Relaxed structures from a DFT study of these cases:
- the reaction Cu* + CH3COOH(g) → Cu(CH3COO)* + H* (on O) at a top Cu atom (originally bonded to 1 O) on bare Cu2O(111)
- the reaction Cu(CH3COO)* + H* (on O) → Cu vacancy holding 1 H + Cu(CH3COO)(g) at a top Cu atom (originally bonded to 1 O) on bare Cu2O(111)
- the reaction Cu* + CH3COOH(g) → Cu vacancy holding 1 H + Cu(CH3COO)(g) at a top Cu atom (originally bonded to 1 O) on bare Cu2O(111)
- the vacancy left by removing a top Cu atom (originally bonded to 1 O) and putting 1 H in its place on bare Cu2O(111)
- the etch reaction 1/2 Cu2O(s) + CH3COOH(g) → Cu(CH3COO)(g) + 0.5 H2O(g) of bulk Cu2O (Pn-3m)
- a top Cu atom (originally bonded to 1 O) carrying 1 CH3COO (the surface has 1 H on its O atoms) on bare Cu2O(111)

They can include metastable forms and reference structures, such as a clean host or a free molecule. Learned potentials proposed many of the starting structures, and made any amorphous part.

A slab (C2Cu64H4O34), relaxed in r2SCAN+rVV10 with the first 48 atoms held:
104
Lattice="11.9648 0 0 -5.9824 10.3618 0 0 0 27.5" pbc="T T F"
O 3.5 1.739 6
O 9.482 1.739 6
O 0.509 6.92 6
O 6.491 6.92 6
Cu -1.04 2.603 6.627
Cu 4.942 2.603 6.627
Cu -4.031 7.784 6.627
Cu 1.951 7.784 6.627
Cu 3.378 0.077 6.687
Cu 9.361 0.077 6.687
Cu 2.124 2.662 6.716
Cu 8.107 2.662 6.716
Cu 0.387 5.258 6.687
Cu 6.369 5.258 6.687
Cu -0.867 7.843 6.716
Cu 5.116 7.843 6.716
O 0.505 3.472 7.111
O 6.487 3.472 7.111
O -2.486 8.653 7.111
O 3.496 8.653 7.111
Cu -2.011 4.684 7.224
Cu 3.971 4.684 7.224
Cu -5.002 9.865 7.224
Cu 0.98 9.865 7.224
O -0.15 0.395 8.472
O 5.833 0.395 8.472
O -3.141 5.576 8.472
O 2.841 5.576 8.472
Cu 0.05 3.676 8.914
Cu 6.032 3.676 8.914
Cu -2.941 8.857 8.914
Cu 3.041 8.857 8.914
Cu 1.334 1.229 9.211
Cu 4.325 1.218 9.158
Cu 7.316 1.229 9.211
Cu 10.307 1.218 9.158
Cu -1.658 6.41 9.211
Cu 1.334 6.399 9.158
Cu 4.325 6.41 9.211
Cu 7.316 6.399 9.158
Cu 2.772 3.872 9.252
Cu 8.754 3.872 9.252
Cu -0.219 9.053 9.252
Cu 5.763 9.053 9.252
O 2.842 2.11 9.836
O 8.824 2.11 9.836
O -0.149 7.291 9.836
O 5.833 7.291 9.836
O -0.277 3.627 10.738
O 5.638 3.77 10.74
O -3.351 9.124 10.719
O 2.898 9.145 10.747
Cu -3.188 7.33 11.217
Cu 1.27 9.93 11.163
Cu 7.196 4.621 11.289
Cu 2.724 7.392 11.33
Cu 4.532 10.06 11.348
Cu -0.196 1.811 11.408
Cu -1.73 4.59 11.383
Cu 1.147 4.638 11.358
Cu 4.158 4.697 11.436
Cu -1.788 9.856 11.437
Cu -4.938 10.048 11.403
Cu 5.701 2.046 11.482
Cu -0.493 7.253 11.648
Cu 8.704 1.944 11.652
Cu 2.834 2.014 11.66
Cu 5.49 7.359 11.654
O 8.715 5.54 11.838
O 2.605 5.636 11.93
O 5.755 0.279 12.106
Cu 7.655 6.333 13.194
Cu -0.185 0.447 13.306
O 4.945 7.416 13.433
O 8.514 1.832 13.481
O 2.788 2 13.495
O -0.786 7.161 13.454
Cu 0.883 10.146 13.512
Cu 2.391 0.213 13.739
Cu 10.14 2.723 13.705
Cu 1.136 2.795 13.665
Cu 7.087 2.964 13.738
Cu 4.278 3.052 13.724
Cu -0.49 5.35 13.652
Cu 2.349 5.652 13.753
Cu 5.375 5.658 13.775
Cu -2.404 7.985 13.768
Cu 3.314 8.165 13.894
Cu 6.534 8.257 13.946
O -0.358 3.638 14.188
Cu 9.447 0.382 14.285
O 5.715 3.978 14.302
Cu 0.715 7.914 14.358
O -3.809 8.917 14.414
O 2.023 9.262 14.645
O 5.112 9.966 14.932
O 2.249 5.396 15.57
H 11.42 0.011 15.744
O 0.622 6.875 16.038
C 1.399 5.94 16.347
H 0.869 4.383 17.672
C 1.327 5.372 17.736
H 2.332 5.241 18.135
H 0.731 6.007 18.384

A slab (C2Cu64H4O34), relaxed in r2SCAN+rVV10 with the first 48 atoms held:
104
Lattice="11.9648 0 0 -5.9824 10.3618 0 0 0 27.5" pbc="T T F"
O 3.5 1.739 6
O 9.482 1.739 6
O 0.509 6.92 6
O 6.491 6.92 6
Cu -1.04 2.603 6.627
Cu 4.942 2.603 6.627
Cu -4.031 7.784 6.627
Cu 1.951 7.784 6.627
Cu 3.378 0.077 6.687
Cu 9.361 0.077 6.687
Cu 2.124 2.662 6.716
Cu 8.107 2.662 6.716
Cu 0.387 5.258 6.687
Cu 6.369 5.258 6.687
Cu -0.867 7.843 6.716
Cu 5.116 7.843 6.716
O 0.505 3.472 7.111
O 6.487 3.472 7.111
O -2.486 8.653 7.111
O 3.496 8.653 7.111
Cu -2.011 4.684 7.224
Cu 3.971 4.684 7.224
Cu -5.002 9.865 7.224
Cu 0.98 9.865 7.224
O -0.15 0.395 8.472
O 5.833 0.395 8.472
O -3.141 5.576 8.472
O 2.841 5.576 8.472
Cu 0.05 3.676 8.914
Cu 6.032 3.676 8.914
Cu -2.941 8.857 8.914
Cu 3.041 8.857 8.914
Cu 1.334 1.229 9.211
Cu 4.325 1.218 9.158
Cu 7.316 1.229 9.211
Cu 10.307 1.218 9.158
Cu -1.658 6.41 9.211
Cu 1.334 6.399 9.158
Cu 4.325 6.41 9.211
Cu 7.316 6.399 9.158
Cu 2.772 3.872 9.252
Cu 8.754 3.872 9.252
Cu -0.219 9.053 9.252
Cu 5.763 9.053 9.252
O 2.842 2.11 9.836
O 8.824 2.11 9.836
O -0.149 7.291 9.836
O 5.833 7.291 9.836
O -0.293 3.66 10.733
O 5.641 3.742 10.736
O -3.34 9.119 10.716
O 2.909 9.148 10.744
Cu -3.191 7.322 11.203
Cu 1.273 9.917 11.167
Cu 7.181 4.61 11.303
Cu 2.734 7.397 11.328
Cu -0.178 1.844 11.381
Cu -1.751 4.604 11.4
Cu 1.146 4.652 11.354
Cu 4.169 4.697 11.39
Cu -4.92 10.044 11.399
Cu 4.534 10.073 11.358
Cu 5.72 2.023 11.487
Cu -1.782 9.842 11.454
Cu 8.766 1.873 11.656
Cu 2.735 1.985 11.661
Cu -0.461 7.218 11.654
Cu 5.506 7.456 11.652
O 8.682 5.539 11.856
O 2.628 5.632 11.902
O 5.763 0.262 12.118
Cu 7.663 6.413 13.193
Cu -0.154 0.508 13.292
O 4.959 7.429 13.434
O 8.557 1.783 13.485
O 2.784 1.999 13.502
O -0.783 7.124 13.46
Cu 0.873 10.073 13.522
Cu 4.285 3.054 13.639
Cu -0.526 5.305 13.647
Cu 2.394 0.201 13.702
Cu 10.181 2.691 13.692
Cu 1.128 2.786 13.696
Cu 7.136 2.94 13.653
Cu 2.442 5.585 13.731
Cu 5.384 5.653 13.684
Cu -2.387 7.983 13.767
Cu 3.315 8.155 13.89
Cu 6.529 8.302 13.967
Cu 9.526 0.304 14.215
O 5.75 3.968 14.172
O -0.355 3.621 14.263
Cu 0.717 7.847 14.396
O -3.787 8.917 14.427
O 2.004 9.204 14.666
O 5.205 9.896 14.892
O 2.329 5.286 15.539
H 5.507 10.302 15.714
O 0.639 6.698 15.996
C 1.425 5.766 16.297
H 0.674 4.215 17.501
C 1.279 5.115 17.641
H 2.251 4.808 18.021
H 0.771 5.774 18.339

A slab (C2Cu64H4O34), relaxed in r2SCAN+rVV10 with the first 48 atoms held:
104
Lattice="11.9648 0 0 -5.9824 10.3618 0 0 0 27.5" pbc="T T F"
O 3.5 1.739 6
O 9.482 1.739 6
O 0.509 6.92 6
O 6.491 6.92 6
Cu -1.04 2.603 6.627
Cu 4.942 2.603 6.627
Cu -4.031 7.784 6.627
Cu 1.951 7.784 6.627
Cu 3.378 0.077 6.687
Cu 9.361 0.077 6.687
Cu 2.124 2.662 6.716
Cu 8.107 2.662 6.716
Cu 0.387 5.258 6.687
Cu 6.369 5.258 6.687
Cu -0.867 7.843 6.716
Cu 5.116 7.843 6.716
O 0.505 3.472 7.111
O 6.487 3.472 7.111
O -2.486 8.653 7.111
O 3.496 8.653 7.111
Cu -2.011 4.684 7.224
Cu 3.971 4.684 7.224
Cu -5.002 9.865 7.224
Cu 0.98 9.865 7.224
O -0.15 0.395 8.472
O 5.833 0.395 8.472
O -3.141 5.576 8.472
O 2.841 5.576 8.472
Cu 0.05 3.676 8.914
Cu 6.032 3.676 8.914
Cu -2.941 8.857 8.914
Cu 3.041 8.857 8.914
Cu 1.334 1.229 9.211
Cu 4.325 1.218 9.158
Cu 7.316 1.229 9.211
Cu 10.307 1.218 9.158
Cu -1.658 6.41 9.211
Cu 1.334 6.399 9.158
Cu 4.325 6.41 9.211
Cu 7.316 6.399 9.158
Cu 2.772 3.872 9.252
Cu 8.754 3.872 9.252
Cu -0.219 9.053 9.252
Cu 5.763 9.053 9.252
O 2.842 2.11 9.836
O 8.824 2.11 9.836
O -0.149 7.291 9.836
O 5.833 7.291 9.836
O 5.615 3.759 10.739
O -3.351 9.098 10.728
O 2.855 9.224 10.725
O -0.239 3.611 10.751
Cu 7.191 4.589 11.292
Cu -3.235 7.314 11.269
Cu 2.757 7.448 11.272
Cu 1.296 10.059 11.293
Cu -0.143 1.796 11.44
Cu -1.673 4.621 11.373
Cu 1.144 4.692 11.368
Cu 4.157 4.729 11.411
Cu -1.804 9.916 11.411
Cu -4.942 10.01 11.447
Cu 4.513 10.06 11.352
Cu 5.632 2.057 11.556
Cu 8.626 2.071 11.648
Cu -0.459 7.095 11.643
Cu 5.494 7.39 11.638
Cu 2.772 1.943 11.655
O 8.729 5.518 11.813
O 2.621 5.695 11.9
O 5.729 0.292 12.156
Cu 0.005 9.026 13.18
Cu 11.732 0.378 13.331
Cu 7.697 6.05 13.315
O 5.074 7.462 13.432
O 2.709 1.92 13.49
O 8.421 2.139 13.46
O -0.612 7.195 13.491
Cu -0.447 5.354 13.636
Cu 3.459 8.361 13.594
Cu 1.078 2.749 13.691
Cu 10.075 2.918 13.739
Cu 4.165 3.035 13.689
Cu 6.989 3.261 13.713
Cu 2.511 5.516 13.735
Cu 2.39 0.126 13.763
Cu 5.334 5.691 13.821
Cu -2.291 7.921 13.792
Cu 6.713 8.189 13.871
O 1.896 9.32 13.909
Cu 9.217 0.553 14.095
O -0.353 3.663 14.281
O 5.509 4.012 14.4
O -3.691 8.831 14.472
O 4.751 10.033 14.851
Cu 1.505 7.906 14.998
O 2.341 4.967 15.495
H 4.951 10.358 15.736
C 1.547 5.482 16.338
O 1.057 6.646 16.261
H 0.319 3.981 17.122
C 1.127 4.62 17.487
H 1.947 3.977 17.798
H 0.758 5.221 18.313

A slab (C2Cu64H4O34), relaxed in r2SCAN+rVV10 with the first 48 atoms held:
104
Lattice="11.9648 0 0 -5.9824 10.3618 0 0 0 27.5" pbc="T T F"
O 3.5 1.739 6
O 9.482 1.739 6
O 0.509 6.92 6
O 6.491 6.92 6
Cu -1.04 2.603 6.627
Cu 4.942 2.603 6.627
Cu -4.031 7.784 6.627
Cu 1.951 7.784 6.627
Cu 3.378 0.077 6.687
Cu 9.361 0.077 6.687
Cu 2.124 2.662 6.716
Cu 8.107 2.662 6.716
Cu 0.387 5.258 6.687
Cu 6.369 5.258 6.687
Cu -0.867 7.843 6.716
Cu 5.116 7.843 6.716
O 0.505 3.472 7.111
O 6.487 3.472 7.111
O -2.486 8.653 7.111
O 3.496 8.653 7.111
Cu -2.011 4.684 7.224
Cu 3.971 4.684 7.224
Cu -5.002 9.865 7.224
Cu 0.98 9.865 7.224
O -0.15 0.395 8.472
O 5.833 0.395 8.472
O -3.141 5.576 8.472
O 2.841 5.576 8.472
Cu 0.05 3.676 8.914
Cu 6.032 3.676 8.914
Cu -2.941 8.857 8.914
Cu 3.041 8.857 8.914
Cu 1.334 1.229 9.211
Cu 4.325 1.218 9.158
Cu 7.316 1.229 9.211
Cu 10.307 1.218 9.158
Cu -1.658 6.41 9.211
Cu 1.334 6.399 9.158
Cu 4.325 6.41 9.211
Cu 7.316 6.399 9.158
Cu 2.772 3.872 9.252
Cu 8.754 3.872 9.252
Cu -0.219 9.053 9.252
Cu 5.763 9.053 9.252
O 2.842 2.11 9.836
O 8.824 2.11 9.836
O -0.149 7.291 9.836
O 5.833 7.291 9.836
O 5.621 3.75 10.741
O -3.355 9.096 10.725
O 2.848 9.221 10.722
O -0.242 3.618 10.75
Cu 7.189 4.592 11.29
Cu -3.229 7.313 11.262
Cu 2.737 7.44 11.257
Cu 1.282 10.045 11.287
Cu -0.149 1.798 11.43
Cu -1.68 4.62 11.37
Cu 1.151 4.689 11.369
Cu 4.157 4.716 11.404
Cu -1.807 9.9 11.422
Cu -4.938 10.012 11.448
Cu 4.51 10.051 11.353
Cu 5.644 2.048 11.558
Cu 8.622 2.045 11.649
Cu -0.45 7.114 11.648
Cu 5.521 7.425 11.64
Cu 2.753 1.948 11.656
O 8.726 5.515 11.813
O 2.632 5.691 11.898
O 5.723 0.284 12.157
Cu 0.046 9.024 13.208
Cu 11.731 0.38 13.329
Cu 7.724 6.085 13.321
O 5.107 7.471 13.437
O 2.708 1.948 13.49
O 8.418 2.109 13.463
O -0.615 7.197 13.495
Cu -0.443 5.36 13.625
Cu 3.471 8.322 13.573
Cu 1.067 2.76 13.68
Cu 10.063 2.907 13.714
Cu 4.168 3.056 13.695
Cu 6.982 3.216 13.732
Cu 2.51 5.54 13.737
Cu 2.398 0.15 13.751
Cu 5.361 5.7 13.822
Cu -2.287 7.933 13.787
Cu 6.734 8.216 13.884
O 1.939 9.312 13.939
Cu 9.204 0.511 14.114
O -0.373 3.665 14.259
O 5.524 4.02 14.403
O -3.671 8.862 14.477
O 4.798 10.117 14.905
Cu 1.556 7.915 15.052
O 2.327 4.962 15.488
H 11.012 0.185 15.736
O 1.099 6.656 16.31
C 1.561 5.479 16.354
H 0.341 3.958 17.123
C 1.142 4.605 17.495
H 1.968 3.966 17.803
H 0.766 5.195 18.326

A slab (C2Cu64H4O34), relaxed in r2SCAN+rVV10 with the first 48 atoms held:
104
Lattice="11.9648 0 0 -5.9824 10.3618 0 0 0 27.5" pbc="T T F"
O 3.5 1.739 6
O 9.482 1.739 6
O 0.509 6.92 6
O 6.491 6.92 6
Cu -1.04 2.603 6.627
Cu 4.942 2.603 6.627
Cu -4.031 7.784 6.627
Cu 1.951 7.784 6.627
Cu 3.378 0.077 6.687
Cu 9.361 0.077 6.687
Cu 2.124 2.662 6.716
Cu 8.107 2.662 6.716
Cu 0.387 5.258 6.687
Cu 6.369 5.258 6.687
Cu -0.867 7.843 6.716
Cu 5.116 7.843 6.716
O 0.505 3.472 7.111
O 6.487 3.472 7.111
O -2.486 8.653 7.111
O 3.496 8.653 7.111
Cu -2.011 4.684 7.224
Cu 3.971 4.684 7.224
Cu -5.002 9.865 7.224
Cu 0.98 9.865 7.224
O -0.15 0.395 8.472
O 5.833 0.395 8.472
O -3.141 5.576 8.472
O 2.841 5.576 8.472
Cu 0.05 3.676 8.914
Cu 6.032 3.676 8.914
Cu -2.941 8.857 8.914
Cu 3.041 8.857 8.914
Cu 1.334 1.229 9.211
Cu 4.325 1.218 9.158
Cu 7.316 1.229 9.211
Cu 10.307 1.218 9.158
Cu -1.658 6.41 9.211
Cu 1.334 6.399 9.158
Cu 4.325 6.41 9.211
Cu 7.316 6.399 9.158
Cu 2.772 3.872 9.252
Cu 8.754 3.872 9.252
Cu -0.219 9.053 9.252
Cu 5.763 9.053 9.252
O 2.842 2.11 9.836
O 8.824 2.11 9.836
O -0.149 7.291 9.836
O 5.833 7.291 9.836
O -0.244 3.588 10.74
O 5.672 3.83 10.732
O -3.407 9.037 10.706
O 2.907 9.121 10.76
Cu -3.184 7.256 11.199
Cu 1.309 9.934 11.243
Cu 7.226 4.637 11.33
Cu -1.869 9.852 11.347
Cu 4.545 10.028 11.328
Cu 5.7 2.096 11.423
Cu -1.689 4.544 11.38
Cu 1.169 4.608 11.384
Cu 4.18 4.727 11.398
Cu 2.762 7.382 11.376
Cu -4.938 10.013 11.399
Cu -0.199 1.79 11.463
Cu 8.748 1.784 11.638
Cu 2.765 1.985 11.658
Cu -0.366 7.126 11.675
Cu 5.597 7.453 11.664
O 5.682 0.31 11.911
O 8.773 5.484 11.883
O 2.633 5.617 11.938
Cu -0.021 9.377 13.243
Cu -0.203 0.35 13.308
Cu 7.885 6.376 13.294
O 8.508 1.524 13.449
O 2.842 1.997 13.491
O -0.694 6.805 13.473
O 5.244 7.356 13.48
Cu 7.156 2.752 13.647
Cu 4.358 3.04 13.645
Cu 2.606 0.176 13.686
Cu 10.144 2.346 13.737
Cu 1.128 2.644 13.723
Cu -0.528 4.981 13.696
Cu 5.616 5.582 13.72
Cu 2.596 5.347 13.755
Cu -2.141 7.905 13.772
Cu 3.635 7.939 14.135
Cu 6.791 8.255 14.07
Cu 2.229 10.174 14.061
O 5.867 3.877 14.187
O -0.426 3.301 14.336
Cu 0.773 7.56 14.367
O -3.496 8.892 14.426
O 2.151 8.6 14.924
O 5.569 9.669 14.873
O 2.524 4.919 15.542
H 5.875 10.105 15.677
O 0.689 6.166 15.878
C 1.548 5.338 16.257
H 0.667 3.943 17.56
C 1.416 4.736 17.625
H 2.356 4.304 17.959
H 1.051 5.481 18.329

A slab (C2Cu64H4O34, net moment 2 μB), relaxed in r2SCAN+rVV10 with the first 48 atoms held:
104
Lattice="11.9648 0 0 -5.9824 10.3618 0 0 0 27.5" pbc="T T F"
O 3.5 1.739 6
O 9.482 1.739 6
O 0.509 6.92 6
O 6.491 6.92 6
Cu -1.04 2.603 6.627
Cu 4.942 2.603 6.627
Cu -4.031 7.784 6.627
Cu 1.951 7.784 6.627
Cu 3.378 0.077 6.687
Cu 9.361 0.077 6.687
Cu 2.124 2.662 6.716
Cu 8.107 2.662 6.716
Cu 0.387 5.258 6.687
Cu 6.369 5.258 6.687
Cu -0.867 7.843 6.716
Cu 5.116 7.843 6.716
O 0.505 3.472 7.111
O 6.487 3.472 7.111
O -2.486 8.653 7.111
O 3.496 8.653 7.111
Cu -2.011 4.684 7.224
Cu 3.971 4.684 7.224
Cu -5.002 9.865 7.224
Cu 0.98 9.865 7.224
O -0.15 0.395 8.472
O 5.833 0.395 8.472
O -3.141 5.576 8.472
O 2.841 5.576 8.472
Cu 0.05 3.676 8.914
Cu 6.032 3.676 8.914
Cu -2.941 8.857 8.914
Cu 3.041 8.857 8.914
Cu 1.334 1.229 9.211
Cu 4.325 1.218 9.158
Cu 7.316 1.229 9.211
Cu 10.307 1.218 9.158
Cu -1.658 6.41 9.211
Cu 1.334 6.399 9.158
Cu 4.325 6.41 9.211
Cu 7.316 6.399 9.158
Cu 2.772 3.872 9.252
Cu 8.754 3.872 9.252
Cu -0.219 9.053 9.252
Cu 5.763 9.053 9.252
O 2.842 2.11 9.836
O 8.824 2.11 9.836
O -0.149 7.291 9.836
O 5.833 7.291 9.836
O -0.242 3.587 10.742
O 5.677 3.843 10.731
O -3.417 9.031 10.706
O 2.893 9.115 10.761
Cu -3.189 7.253 11.212
Cu 7.236 4.642 11.329
Cu -1.88 9.856 11.335
Cu 1.299 9.93 11.252
Cu 4.534 10.02 11.319
Cu 5.707 2.107 11.411
Cu -1.684 4.54 11.397
Cu 1.17 4.597 11.401
Cu 4.181 4.73 11.398
Cu 2.755 7.38 11.384
Cu -4.943 10.018 11.397
Cu -0.21 1.783 11.458
Cu 8.763 1.773 11.643
Cu 2.753 1.986 11.657
Cu -0.392 7.141 11.666
Cu 5.591 7.432 11.664
O 5.67 0.322 11.895
O 8.779 5.484 11.898
O 2.633 5.614 11.947
Cu 11.748 0.345 13.302
Cu 7.867 6.365 13.303
Cu -0.065 9.416 13.258
O 8.531 1.543 13.461
O 2.839 1.98 13.489
O -0.717 6.827 13.459
O 5.221 7.349 13.477
Cu 7.169 2.765 13.629
Cu 2.587 0.163 13.701
Cu 10.168 2.371 13.723
Cu 1.141 2.643 13.742
Cu 4.348 3.023 13.651
Cu -0.505 5.013 13.716
Cu 5.582 5.571 13.718
Cu 2.623 5.383 13.767
Cu -2.166 7.911 13.802
Cu 2.235 10.179 14.027
Cu 3.598 7.91 14.125
Cu 6.767 8.241 14.086
O 5.859 3.865 14.174
O -0.407 3.325 14.333
Cu 0.75 7.584 14.35
O -3.526 8.888 14.458
O 2.131 8.617 14.91
O 5.549 9.666 14.867
O 2.556 4.974 15.559
H 5.869 10.099 15.666
O 0.657 6.135 15.836
C 1.545 5.354 16.248
H 0.697 3.938 17.549
C 1.413 4.761 17.619
H 2.363 4.371 17.973
H 1.006 5.497 18.309

A slab (C2Cu64H4O34), relaxed in r2SCAN+rVV10 with the first 48 atoms held:
104
Lattice="11.9648 0 0 -5.9824 10.3618 0 0 0 27.5" pbc="T T F"
O 3.5 1.739 6
O 9.482 1.739 6
O 0.509 6.92 6
O 6.491 6.92 6
Cu -1.04 2.603 6.627
Cu 4.942 2.603 6.627
Cu -4.031 7.784 6.627
Cu 1.951 7.784 6.627
Cu 3.378 0.077 6.687
Cu 9.361 0.077 6.687
Cu 2.124 2.662 6.716
Cu 8.107 2.662 6.716
Cu 0.387 5.258 6.687
Cu 6.369 5.258 6.687
Cu -0.867 7.843 6.716
Cu 5.116 7.843 6.716
O 0.505 3.472 7.111
O 6.487 3.472 7.111
O -2.486 8.653 7.111
O 3.496 8.653 7.111
Cu -2.011 4.684 7.224
Cu 3.971 4.684 7.224
Cu -5.002 9.865 7.224
Cu 0.98 9.865 7.224
O -0.15 0.395 8.472
O 5.833 0.395 8.472
O -3.141 5.576 8.472
O 2.841 5.576 8.472
Cu 0.05 3.676 8.914
Cu 6.032 3.676 8.914
Cu -2.941 8.857 8.914
Cu 3.041 8.857 8.914
Cu 1.334 1.229 9.211
Cu 4.325 1.218 9.158
Cu 7.316 1.229 9.211
Cu 10.307 1.218 9.158
Cu -1.658 6.41 9.211
Cu 1.334 6.399 9.158
Cu 4.325 6.41 9.211
Cu 7.316 6.399 9.158
Cu 2.772 3.872 9.252
Cu 8.754 3.872 9.252
Cu -0.219 9.053 9.252
Cu 5.763 9.053 9.252
O 2.842 2.11 9.836
O 8.824 2.11 9.836
O -0.149 7.291 9.836
O 5.833 7.291 9.836
O -0.267 3.62 10.735
O 5.641 3.808 10.732
O -3.333 9.082 10.724
O 2.895 9.12 10.763
Cu -3.173 7.285 11.213
Cu 1.278 9.936 11.177
Cu 7.2 4.632 11.305
Cu -0.172 1.809 11.395
Cu 5.708 2.081 11.443
Cu -1.714 4.57 11.403
Cu 1.144 4.633 11.378
Cu 4.15 4.711 11.416
Cu 2.725 7.397 11.423
Cu -1.789 9.852 11.442
Cu -4.913 10.019 11.386
Cu 4.529 10.049 11.361
Cu -0.453 7.121 11.645
Cu 8.786 1.882 11.65
Cu 2.777 1.989 11.66
Cu 5.526 7.418 11.658
O 8.729 5.501 11.877
O 2.606 5.621 11.956
O 5.747 0.326 12.055
Cu 7.743 6.369 13.232
Cu -0.126 0.464 13.285
O 5.049 7.377 13.446
O 8.609 1.751 13.471
O 2.848 1.957 13.495
O -0.727 6.98 13.464
Cu 0.811 10.179 13.521
Cu 2.466 0.162 13.704
Cu 10.231 2.612 13.722
Cu 1.195 2.721 13.744
Cu 7.183 2.879 13.698
Cu 4.337 3.015 13.665
Cu -0.436 5.178 13.698
Cu 5.468 5.609 13.72
Cu 2.403 5.548 13.783
Cu -2.291 7.934 13.776
Cu 0.82 7.853 13.976
Cu 6.608 8.242 13.995
Cu 9.493 0.105 14.075
O 5.803 3.916 14.211
Cu 3.395 7.939 14.195
O -0.301 3.501 14.332
O -3.699 8.871 14.41
O 1.989 9.176 14.539
O 5.233 9.822 14.83
O 2.392 5.27 15.601
H 5.44 10.22 15.685
O 3.66 7.074 16.034
C 3.074 6.027 16.38
C 3.141 5.575 17.812
H 3.552 4.566 17.852
H 2.129 5.526 18.218
H 3.748 6.255 18.402

A slab (C2Cu64H4O34, net moment 2 μB), relaxed in r2SCAN+rVV10 with the first 48 atoms held:
104
Lattice="11.9648 0 0 -5.9824 10.3618 0 0 0 27.5" pbc="T T F"
O 3.5 1.739 6
O 9.482 1.739 6
O 0.509 6.92 6
O 6.491 6.92 6
Cu -1.04 2.603 6.627
Cu 4.942 2.603 6.627
Cu -4.031 7.784 6.627
Cu 1.951 7.784 6.627
Cu 3.378 0.077 6.687
Cu 9.361 0.077 6.687
Cu 2.124 2.662 6.716
Cu 8.107 2.662 6.716
Cu 0.387 5.258 6.687
Cu 6.369 5.258 6.687
Cu -0.867 7.843 6.716
Cu 5.116 7.843 6.716
O 0.505 3.472 7.111
O 6.487 3.472 7.111
O -2.486 8.653 7.111
O 3.496 8.653 7.111
Cu -2.011 4.684 7.224
Cu 3.971 4.684 7.224
Cu -5.002 9.865 7.224
Cu 0.98 9.865 7.224
O -0.15 0.395 8.472
O 5.833 0.395 8.472
O -3.141 5.576 8.472
O 2.841 5.576 8.472
Cu 0.05 3.676 8.914
Cu 6.032 3.676 8.914
Cu -2.941 8.857 8.914
Cu 3.041 8.857 8.914
Cu 1.334 1.229 9.211
Cu 4.325 1.218 9.158
Cu 7.316 1.229 9.211
Cu 10.307 1.218 9.158
Cu -1.658 6.41 9.211
Cu 1.334 6.399 9.158
Cu 4.325 6.41 9.211
Cu 7.316 6.399 9.158
Cu 2.772 3.872 9.252
Cu 8.754 3.872 9.252
Cu -0.219 9.053 9.252
Cu 5.763 9.053 9.252
O 2.842 2.11 9.836
O 8.824 2.11 9.836
O -0.149 7.291 9.836
O 5.833 7.291 9.836
O -0.262 3.615 10.737
O 5.637 3.817 10.73
O -3.336 9.073 10.724
O 2.899 9.125 10.764
Cu -3.164 7.279 11.219
Cu 1.267 9.918 11.175
Cu 7.201 4.627 11.315
Cu -0.159 1.804 11.404
Cu 5.701 2.089 11.438
Cu -1.706 4.569 11.406
Cu 1.147 4.636 11.377
Cu 4.153 4.733 11.414
Cu 2.72 7.4 11.416
Cu -1.792 9.847 11.438
Cu -4.914 10.013 11.387
Cu 4.537 10.053 11.36
Cu 8.777 1.896 11.65
Cu 2.756 1.978 11.66
Cu -0.43 7.147 11.65
Cu 5.518 7.423 11.653
O 8.735 5.497 11.883
O 5.739 0.331 12.045
O 2.605 5.629 11.961
Cu 7.746 6.363 13.237
Cu -0.111 0.467 13.306
O 5.048 7.377 13.44
O 8.6 1.784 13.473
O 2.822 1.949 13.498
O -0.681 7.028 13.476
Cu 0.834 10.25 13.511
Cu 2.445 0.151 13.696
Cu 1.177 2.734 13.74
Cu 10.229 2.65 13.715
Cu 7.155 2.905 13.668
Cu 4.312 3.013 13.654
Cu -0.422 5.217 13.692
Cu 5.468 5.61 13.7
Cu 2.384 5.558 13.786
Cu -2.275 7.939 13.768
Cu 9.512 0.172 14.027
Cu 0.87 7.927 13.952
Cu 6.609 8.25 13.97
O 5.77 3.921 14.213
Cu 3.407 7.942 14.239
O -0.307 3.539 14.334
O -3.699 8.86 14.406
O 2.042 9.257 14.521
O 5.185 9.792 14.821
O 2.384 5.277 15.605
H 5.365 10.158 15.695
O 3.663 7.07 16.049
C 3.081 6.015 16.385
H 3.641 4.544 17.812
C 3.183 5.534 17.805
H 2.181 5.428 18.22
H 3.77 6.223 18.404
